Relaxed crystal structures

ScAlWO6 (P-31c), relaxed in r2SCAN:
{"group": "P-31c", "cell": {"a": 4.942, "c": 9.127}, "sites": [["Sc", "2b", 0, 0, 0], ["Al", "2c", "1/3", "2/3", 0.25], ["W", "2d", "2/3", "1/3", 0.25], ["O", "12i", 0.3517, -0.0027, 0.1363]]}

Mg3WO6 (R-3), relaxed in r2SCAN:
{"group": "R-3", "cell": {"a": 5.109, "c": 27.724}, "sites": [["W", "6c", 0, 0, 0.0766], ["Mg", "6c", 0, 0, 0.1793], ["Mg", "6c", 0, 0, 0.3241], ["Mg", "6c", 0, 0, 0.4277], ["O", "18f", 0.7091, 0.0036, 0.1221], ["O", "18f", 0.6645, 0.6957, 0.0421]]}
